Crystal record: LaRu12 (I4/mmm)

LaRu12 was built from LaFe12 (I4/mmm; itself a constructed crystal) by replacing Fe by Ru.

We optimised the atoms and lattice with plane-wave r2SCAN in our DFT code, keeping the symmetry. We then ran the hybrid HSE06 (our DFT code) on the result. For comparison we relaxed it with the machine-learned potential PET-OMat-S.

Computing times, on virtual CPUs of a shared Intel Xeon server
Method | k-points | One run
r2SCAN (our DFT code) | 7×7×7 | 4 min on 1 CPU
r2SCAN (GPAW) | 7×7×7 | not given
r2SCAN (our DFT code, second run) | 7×7×7 | 3.4 min on 1 CPU
HSE06 (our DFT code) | 7×7×7 | 2.6 min on 16 CPUs
PET-OMat-S | n/a | under 1 s on 1 CPU
PBEsol+DMFT (w2dynamics) | 8×8×8 | not given
One run is the wall time to compute the 13-atom cell from scratch, at fixed geometry with those k-points, plus any analysis of its bands, orbitals and charges, which differs between methods. DMFT's k-points and times are for primitive cells, which can have fewer atoms, and one run covers its bands and all the iterations of its loop.

HSE06 tends to make a metal's bands too wide and its moments too large, so a GGA is often nearer to measurement. The density of states is a broadened average over interpolated bands, and can be 20% or more from the value at the Fermi level itself.

The crystal is tetragonal (I4/mmm). Its primitive cell in POSCAR format:
LaRu12
1.0
-4.4421 4.4421 2.514
4.4421 -4.4421 2.514
4.4421 4.4421 -2.514
Ru La
12 1
Direct
0.5 0.5 0.5
0.5 0 0
0 0 0.5
0 0.5 0
0 0.3586 0.3586
0 0.6414 0.6414
0.3586 0 0.3586
0.6414 0 0.6414
0.5 0.2765 0.7765
0.5 0.7235 0.2235
0.2765 0.5 0.7765
0.7235 0.5 0.2235
0 0 0

At 0 K, PET-OMat-S finds it unstable, with imaginary vibration at the zone centre (down to 59i cm⁻¹). In r2SCAN it is unstable against its elements.

Property | Method and value
Formation energy (eV/atom) | r2SCAN gives 0.198, PET-OMat-S gives 0.201
Volume per atom (Å³) | r2SCAN gives 15.26, PET-OMat-S gives 15.72
Bulk modulus (GPa) | PET-OMat-S gives 169
Density of states within 0.4 eV of E_F (states/eV per atom) | r2SCAN gives 1.30, HSE06 gives 0.92

It has no band gap in r2SCAN, and the states at the Fermi level are mainly Ru d. It has none in HSE06 either. Dynamical mean-field theory (PBEsol+DMFT in w2dynamics; U = 4.7 eV and J = 0.62 eV on Ru d; no 4f states) describes the paramagnet at 600 K. Such results depend on U and J. The paramagnet is a Fermi liquid. It has a mass enhancement of 1.3 and no large unscreened d moment.